Relaxed crystal structures

Ag8Hg3Sn4TaSe16 (P1), relaxed in r2SCAN+rVV10:
{"group": "P1", "cell": {"a": 10.043, "b": 10.815, "c": 11.05, "alpha": 81.55, "beta": 116.08, "gamma": 63.04}, "sites": [["Ag", "1a", 0.1794, 0.288, 0.4681], ["Ag", "1a", 0.7878, 0.7242, 0.0291], ["Ag", "1a", 0.1404, 0.0429, 0.1847], ["Ag", "1a", 0.7977, 0.491, 0.7776], ["Ag", "1a", 0.0923, 0.8632, 0.9008], ["Ag", "1a", 0.8092, 0.2443, 0.5266], ["Ag", "1a", 0.2128, 0.5214, 0.7153], ["Ag", "1a", 0.7825, 0.9812, 0.303], ["Ta", "1a", 0.2744, 0.6762, 0.3568], ["Hg", "1a", 0.6367, 0.4694, 0.061], ["Hg", "1a", 0.3749, 0.103, 0.9562], ["Hg", "1a", 0.6168, 0.9997, 0.5612], ["Sn", "1a", 0.5755, 0.2462, 0.8243], ["Sn", "1a", 0.3197, 0.8767, 0.6659], ["Sn", "1a", 0.6503, 0.712, 0.326], ["Sn", "1a", 0.3081, 0.3801, 0.1519], ["Se", "1a", 0.2454, 0.5113, 0.4861], ["Se", "1a", 0.6423, 0.7761, 0.7499], ["Se", "1a", 0.6067, 0.5456, 0.4842], ["Se", "1a", 0.298, 0.6962, 0.8239], ["Se", "1a", 0.1547, 0.1455, 0.6566], ["Se", "1a", 0.8363, 0.5392, 0.2461], ["Se", "1a", 0.1216, 0.9147, 0.3862], ["Se", "1a", 0.8204, 0.2991, 0.9694], ["Se", "1a", 0.3306, 0.9126, 0.0892], ["Se", "1a", 0.6385, 0.2737, 0.253], ["Se", "1a", 0.7056, 0.9891, 0.0416], ["Se", "1a", 0.2886, 0.1922, 0.3054], ["Se", "1a", 0.1249, 0.6715, 0.1111], ["Se", "1a", 0.7709, 0.11, 0.7161], ["Se", "1a", 0.1427, 0.3977, 0.8845], ["Se", "1a", 0.8373, 0.7801, 0.5083]]}

Ag8Hg4Sn3TcSe16 (Cm), relaxed in r2SCAN+rVV10:
{"group": "Cm", "cell": {"a": 14.077, "b": 16.738, "c": 10.191, "beta": 133.61}, "sites": [["Ag", "4b", 0, 0.1183, 0], ["Ag", "4b", 0.0012, 0.3757, 0.999], ["Ag", "4b", 0.4218, 0.126, 0.3429], ["Ag", "4b", 0.4303, 0.3739, 0.3594], ["Hg", "2a", 0.1361, 0, 0.7938], ["Hg", "2a", 0.6707, 0, 0.8324], ["Hg", "4b", 0.249, 0.2527, 0.5204], ["Sn", "2a", 0.252, 0, 0.5124], ["Sn", "4b", 0.165, 0.2503, 0.8454], ["Tc", "2a", 0.731, 0, 0.486], ["Se", "2a", 0.3447, 0, 0.8317], ["Se", "2a", 0.4263, 0, 0.501], ["Se", "2a", 0.838, 0, 0.7928], ["Se", "2a", 0.8943, 0, 0.4777], ["Se", "4b", 0.1017, 0.1209, 0.3349], ["Se", "4b", 0.1038, 0.3832, 0.3369], ["Se", "4b", 0.1903, 0.1251, 0.0098], ["Se", "4b", 0.1953, 0.3735, 0.0194], ["Se", "4b", 0.3533, 0.2522, 0.8583], ["Se", "4b", 0.4418, 0.2485, 0.5213]]}

Ag8Hg3Sn4ReSe16 (P1), relaxed in r2SCAN+rVV10:
{"group": "P1", "cell": {"a": 10.044, "b": 10.867, "c": 10.967, "alpha": 81.52, "beta": 115.88, "gamma": 62.94}, "sites": [["Ag", "1a", 0.1794, 0.288, 0.4681], ["Ag", "1a", 0.7971, 0.7292, 0.0381], ["Ag", "1a", 0.144, 0.0621, 0.1968], ["Ag", "1a", 0.8134, 0.493, 0.787], ["Ag", "1a", 0.1209, 0.8498, 0.9383], ["Ag", "1a", 0.8105, 0.2455, 0.5373], ["Ag", "1a", 0.222, 0.5251, 0.7261], ["Ag", "1a", 0.796, 0.9824, 0.3127], ["Re", "1a", 0.3043, 0.6459, 0.3811], ["Hg", "1a", 0.6361, 0.4824, 0.0653], ["Hg", "1a", 0.3772, 0.0995, 0.9501], ["Hg", "1a", 0.6429, 0.987, 0.5877], ["Sn", "1a", 0.5924, 0.2464, 0.834], ["Sn", "1a", 0.315, 0.8791, 0.6568], ["Sn", "1a", 0.6582, 0.7127, 0.3386], ["Sn", "1a", 0.3254, 0.3753, 0.1631], ["Se", "1a", 0.2781, 0.487, 0.5133], ["Se", "1a", 0.6464, 0.7753, 0.7599], ["Se", "1a", 0.6205, 0.5402, 0.4994], ["Se", "1a", 0.3006, 0.7028, 0.8316], ["Se", "1a", 0.156, 0.1457, 0.6579], ["Se", "1a", 0.8436, 0.5444, 0.2549], ["Se", "1a", 0.1391, 0.8853, 0.3798], ["Se", "1a", 0.8267, 0.3073, 0.9787], ["Se", "1a", 0.3404, 0.9188, 0.104], ["Se", "1a", 0.6541, 0.273, 0.2623], ["Se", "1a", 0.7089, 0.9951, 0.0457], ["Se", "1a", 0.3178, 0.1837, 0.3253], ["Se", "1a", 0.1396, 0.6604, 0.1364], ["Se", "1a", 0.799, 0.0974, 0.7394], ["Se", "1a", 0.1579, 0.3935, 0.8956], ["Se", "1a", 0.8512, 0.779, 0.5173]]}

Ag8Hg3RhSn4Se16 (Cm), relaxed in r2SCAN:
{"group": "Cm", "cell": {"a": 14.134, "b": 16.825, "c": 10.272, "beta": 133.38}, "sites": [["Ag", "4b", 0, 0.1192, 0], ["Ag", "4b", 0.0122, 0.3794, 0.0074], ["Ag", "4b", 0.4293, 0.375, 0.3511], ["Ag", "4b", 0.4305, 0.1236, 0.3606], ["Hg", "2a", 0.158, 0, 0.8346], ["Hg", "4b", 0.2597, 0.2511, 0.533], ["Rh", "2a", 0.6623, 0, 0.8408], ["Sn", "2a", 0.2561, 0, 0.5179], ["Sn", "2a", 0.7494, 0, 0.5158], ["Sn", "4b", 0.1705, 0.2506, 0.8493], ["Se", "2a", 0.3492, 0, 0.8357], ["Se", "2a", 0.4463, 0, 0.5322], ["Se", "2a", 0.8346, 0, 0.8315], ["Se", "2a", 0.9254, 0, 0.5047], ["Se", "4b", 0.1058, 0.3777, 0.3389], ["Se", "4b", 0.1107, 0.1216, 0.3419], ["Se", "4b", 0.1974, 0.1289, 0.0253], ["Se", "4b", 0.199, 0.3795, 0.0119], ["Se", "4b", 0.3597, 0.2485, 0.8649], ["Se", "4b", 0.4489, 0.2513, 0.5276]]}

Ag8Hg3PdSn4Se16 (Cm), relaxed in r2SCAN+rVV10:
{"group": "Cm", "cell": {"a": 14.003, "b": 16.973, "c": 10.105, "beta": 133.53}, "sites": [["Ag", "4b", 0, 0.1202, 0], ["Ag", "4b", 0.0045, 0.375, 0.9897], ["Ag", "4b", 0.0676, 0.3795, 0.6323], ["Ag", "4b", 0.089, 0.1196, 0.65], ["Hg", "2a", 0.7273, 0, 0.4624], ["Hg", "4b", 0.3341, 0.2482, 0.172], ["Pd", "2a", 0.2447, 0, 0.5106], ["Sn", "2a", 0.3222, 0, 0.1594], ["Sn", "2a", 0.8328, 0, 0.1592], ["Sn", "4b", 0.2426, 0.2549, 0.4863], ["Se", "2a", 0.0278, 0, 0.1839], ["Se", "2a", 0.4107, 0, 0.4815], ["Se", "2a", 0.4915, 0, 0.1317], ["Se", "2a", 0.9269, 0, 0.4821], ["Se", "4b", 0.0194, 0.2514, 0.1584], ["Se", "4b", 0.1788, 0.1221, 0.9821], ["Se", "4b", 0.1872, 0.3786, 0.9834], ["Se", "4b", 0.267, 0.3756, 0.6611], ["Se", "4b", 0.2724, 0.1291, 0.6499], ["Se", "4b", 0.4366, 0.2538, 0.5094]]}

Ag8Hg3Sn4WSe16 (P1), relaxed in r2SCAN+rVV10:
{"group": "P1", "cell": {"a": 9.942, "b": 10.977, "c": 11.057, "alpha": 80.07, "beta": 115.23, "gamma": 63.38}, "sites": [["Ag", "1a", 0.1794, 0.288, 0.4681], ["Ag", "1a", 0.7913, 0.7315, 0.0324], ["Ag", "1a", 0.1578, 0.0858, 0.1917], ["Ag", "1a", 0.8229, 0.4873, 0.7907], ["Ag", "1a", 0.1262, 0.8404, 0.936], ["Ag", "1a", 0.8067, 0.237, 0.5304], ["Ag", "1a", 0.233, 0.5122, 0.7395], ["Ag", "1a", 0.8009, 0.9735, 0.3179], ["W", "1a", 0.3071, 0.6311, 0.3667], ["Hg", "1a", 0.6277, 0.4937, 0.0505], ["Hg", "1a", 0.3845, 0.0713, 0.9428], ["Hg", "1a", 0.6828, 0.9467, 0.6352], ["Sn", "1a", 0.5936, 0.2392, 0.8376], ["Sn", "1a", 0.2734, 0.9019, 0.6208], ["Sn", "1a", 0.6651, 0.7052, 0.3405], ["Sn", "1a", 0.3447, 0.3444, 0.1693], ["Se", "1a", 0.2683, 0.4911, 0.5087], ["Se", "1a", 0.6337, 0.7628, 0.7623], ["Se", "1a", 0.63, 0.5269, 0.5028], ["Se", "1a", 0.2929, 0.7042, 0.8211], ["Se", "1a", 0.1494, 0.1544, 0.6597], ["Se", "1a", 0.8416, 0.5398, 0.2518], ["Se", "1a", 0.1292, 0.8762, 0.3277], ["Se", "1a", 0.8239, 0.3041, 0.9785], ["Se", "1a", 0.3417, 0.9071, 0.1091], ["Se", "1a", 0.667, 0.2617, 0.2615], ["Se", "1a", 0.7152, 0.9857, 0.0514], ["Se", "1a", 0.3497, 0.165, 0.3551], ["Se", "1a", 0.1544, 0.6304, 0.1285], ["Se", "1a", 0.8033, 0.0935, 0.7437], ["Se", "1a", 0.1747, 0.3685, 0.9067], ["Se", "1a", 0.8593, 0.766, 0.5217]]}

Ag8Hg3Sn4NbSe16 (P1), relaxed in r2SCAN+rVV10:
{"group": "P1", "cell": {"a": 10.025, "b": 11.299, "c": 10.793, "alpha": 77.07, "beta": 113.83, "gamma": 63.34}, "sites": [["Ag", "1a", 0.1794, 0.288, 0.4681], ["Ag", "1a", 0.8095, 0.6994, 0.0585], ["Ag", "1a", 0.2031, -0.0121, 0.2905], ["Ag", "1a", 0.8572, 0.438, 0.8267], ["Ag", "1a", 0.2241, 0.7435, 1.0258], ["Ag", "1a", 0.812, 0.2156, 0.5432], ["Ag", "1a", 0.2222, 0.513, 0.7513], ["Ag", "1a", 0.8054, 0.9544, 0.3128], ["Nb", "1a", 0.3431, 0.5409, 0.3935], ["Hg", "1a", 0.6199, 0.4245, 0.0062], ["Hg", "1a", 0.3593, 0.0366, 0.9263], ["Hg", "1a", 0.6996, 0.8814, 0.6148], ["Sn", "1a", 0.6991, 0.1323, 0.8461], ["Sn", "1a", 0.3082, 0.8638, 0.6087], ["Sn", "1a", 0.6834, 0.6429, 0.3484], ["Sn", "1a", 0.3664, 0.2858, 0.1731], ["Se", "1a", 0.3672, 0.3769, 0.6112], ["Se", "1a", 0.6684, 0.7098, 0.7899], ["Se", "1a", 0.6584, 0.4766, 0.5385], ["Se", "1a", 0.3069, 0.6838, 0.8249], ["Se", "1a", 0.156, 0.1059, 0.6437], ["Se", "1a", 0.8272, 0.4924, 0.2401], ["Se", "1a", 0.134, 0.7826, 0.3418], ["Se", "1a", 0.8779, 0.2162, 1.0055], ["Se", "1a", 0.3509, 0.8763, 0.1401], ["Se", "1a", 0.6785, 0.2246, 0.2706], ["Se", "1a", 0.69, 0.962, 0.0384], ["Se", "1a", 0.3528, 0.1252, 0.3681], ["Se", "1a", 0.1673, 0.5559, 0.1374], ["Se", "1a", 0.8787, -0.0169, 0.7548], ["Se", "1a", 0.1906, 0.3247, 0.9026], ["Se", "1a", 0.8678, 0.7212, 0.5031]]}

Ag8Hg4Sn3MoSe16 (Cm), relaxed in r2SCAN+rVV10:
{"group": "Cm", "cell": {"a": 14.107, "b": 16.751, "c": 10.213, "beta": 133.6}, "sites": [["Ag", "4b", 0, 0.1182, 0], ["Ag", "4b", 0.0011, 0.3762, 0.0062], ["Ag", "4b", 0.4224, 0.3736, 0.3515], ["Ag", "4b", 0.4331, 0.1249, 0.3689], ["Hg", "2a", 0.178, 0, 0.8377], ["Hg", "2a", 0.6677, 0, 0.8188], ["Hg", "4b", 0.2753, 0.2498, 0.5297], ["Sn", "2a", 0.2619, 0, 0.5126], ["Sn", "4b", 0.1821, 0.2498, 0.8486], ["Mo", "2a", 0.7619, 0, 0.5015], ["Se", "2a", 0.076, 0, 0.5015], ["Se", "2a", 0.4859, 0, 0.834], ["Se", "2a", 0.5878, 0, 0.4968], ["Se", "2a", 0.9724, 0, 0.8088], ["Se", "4b", 0.0081, 0.2489, 0.863], ["Se", "4b", 0.0821, 0.2485, 0.5256], ["Se", "4b", 0.2338, 0.1215, 0.3364], ["Se", "4b", 0.2344, 0.3809, 0.3429], ["Se", "4b", 0.325, 0.3734, 0.0186], ["Se", "4b", 0.3281, 0.128, 0.0279]]}
